Relaxed point defects in Ag3Sn (Pmmn)

Each is one defect in a periodic cell, named by the atoms that it adds and removes. Nearby atoms may have rearranged, and its site needn't be the most stable one. Unless it was free, the lattice is the bulk crystal's, which may come from another functional.

One interstitial C atom (Ag48CSn16), relaxed in r2SCAN with the lattice free:
65
Lattice="9.6018 -6.0215 0.027 -19.2051 -0.0025 -0.0001 -9.6022 0.0457 -10.5235" pbc="T T T"
Sn -22.788 -1.462 -9.665
Ag -17.981 -4.47 -9.58
Ag -13.184 -4.461 -9.586
Ag -8.392 -4.487 -9.577
Ag -3.586 -4.48 -9.613
Sn -17.973 -1.458 -9.641
Sn -13.168 -1.456 -9.629
Sn -8.403 -1.473 -9.636
Ag -6.007 -2.964 -8.775
Ag -20.404 0.034 -8.774
Ag -15.587 -5.972 -8.742
Ag -5.971 -5.975 -8.732
Ag -1.182 -5.967 -8.706
Ag -20.357 -2.966 -8.723
Ag -10.797 -2.968 -8.73
Ag -15.581 -2.94 -8.721
Ag -3.549 -2.959 -7.179
Ag -18.061 -0.026 -7.069
Ag 1.192 -5.967 -7.019
Ag -13.175 -5.944 -7.045
Ag -17.958 -2.976 -7.02
Ag -13.186 -2.957 -7.03
Ag -8.411 -2.969 -7.042
Ag -13.191 0.03 -7.04
Sn -6.096 -4.508 -6.172
Ag -20.399 -1.474 -6.168
Ag -10.808 -1.454 -6.171
Ag -6.05 -1.342 -6.237
Sn -15.578 -4.459 -6.141
Sn -10.79 -4.48 -6.127
Sn -1.149 -4.465 -6.105
Ag -15.569 -1.451 -6.144
C -4.783 -2.989 -5.245
Sn -17.981 -1.501 -4.364
Sn -13.193 -1.522 -4.35
Sn -8.417 -1.514 -4.386
Ag -3.516 -4.637 -4.253
Ag -13.202 -4.531 -4.347
Ag -8.372 -4.507 -4.323
Ag 1.243 -4.525 -4.32
Sn -3.469 -1.47 -4.318
Ag -15.585 -3.025 -3.46
Ag -10.813 -3.005 -3.471
Ag -10.758 -0.011 -3.472
Ag -5.977 0.013 -3.478
Ag -10.709 -5.955 -3.422
Ag -1.155 -3.01 -3.449
Ag -15.595 -0.038 -3.446
Ag -6.016 -3.02 -3.311
Ag -13.19 -3.041 -1.77
Ag -8.414 -3.015 -1.767
Ag 1.231 -3.011 -1.761
Ag -8.384 -0.012 -1.784
Ag -3.595 -0.004 -1.759
Ag -3.558 -3.014 -1.716
Ag -17.968 0.006 -1.744
Ag -13.184 -0.01 -1.749
Sn -10.797 -4.523 -0.85
Sn -1.163 -4.506 -0.855
Sn 3.603 -4.523 -0.861
Ag -15.587 -1.52 -0.905
Ag -10.79 -1.512 -0.911
Ag -5.98 -1.499 -0.878
Ag -1.174 -1.492 -0.914
Sn -5.983 -4.519 -0.825
